Relaxed surfaces of Ti4O5 (I4/m)

Miller indices refer to the conventional cell with roughly a = 6.7 Å, c = 4.1 Å. A slab's termination, or an adsorbate's site, needn't be the most stable one. Unless it was free, the lattice is the bulk crystal's, which may come from another functional.

A (310) slab (40 O and 32 Ti atoms), relaxed in r2SCAN+U with the first 18 atoms held:
72
Lattice="8.4569 0 0 2.1142 10.6506 0 0 0 21.2041" pbc="T T F"
O 2.113 10.545 5.92
O 6.337 10.646 5.947
O 4.187 8.424 6.049
O 8.497 8.42 6.015
O 2.197 1.932 6.12
O 6.257 1.934 6.115
Ti 4.229 2.154 6.224
Ti 8.452 2.167 6.176
O 4.226 4.206 6.217
O 8.455 4.216 6.188
Ti 4.242 6.163 6.167
Ti 8.439 6.161 6.152
O 6.334 6.543 6.306
O 2.115 6.579 6.296
Ti 2.104 8.599 6.3
Ti 6.353 8.617 6.321
Ti 4.259 10.528 6.358
Ti 8.417 10.524 6.351
Ti 8.454 4.341 8.155
Ti 4.226 4.361 8.17
O 4.223 6.499 8.244
O 8.453 6.494 8.232
Ti 4.234 8.583 8.241
Ti 8.439 8.583 8.218
O 2.112 0.019 8.3
O 6.336 0.015 8.295
Ti 2.087 2.075 8.26
Ti 6.363 2.07 8.26
O 4.224 2.241 8.314
O 2.112 4.176 8.339
O 6.34 4.178 8.342
O 2.108 8.452 8.305
O 8.453 2.228 8.375
Ti 2.106 6.309 8.375
Ti 6.341 6.311 8.38
O 6.337 8.456 8.357
Ti 6.342 0.149 10.334
Ti 2.106 0.153 10.335
O 8.453 4.226 10.335
O 2.11 2.285 10.373
O 6.335 2.283 10.374
O 4.224 4.224 10.401
O 2.107 6.442 10.411
O 6.339 6.445 10.421
O 4.223 8.662 10.403
O 8.453 8.654 10.36
Ti 4.222 2.101 10.537
Ti 2.087 4.388 10.452
Ti 6.359 4.39 10.455
Ti 2.098 8.531 10.47
Ti 6.353 8.525 10.496
O 2.111 10.616 10.468
O 6.336 10.612 10.48
Ti 8.45 2.117 10.561
Ti 2.091 6.582 12.356
Ti 6.358 6.59 12.367
Ti 4.231 8.52 12.406
Ti 8.43 8.485 12.398
O 4.228 10.534 12.414
O 8.445 10.566 12.409
O 8.45 2.231 12.525
O 4.223 2.264 12.498
Ti 4.225 4.294 12.487
Ti 8.449 4.29 12.535
Ti 4.24 0.302 12.553
Ti 8.43 0.288 12.553
O 2.21 4.53 12.593
O 6.234 4.533 12.598
O 2.143 8.677 12.658
O 6.295 8.701 12.702
O 8.452 6.462 12.781
O 4.221 6.569 12.786
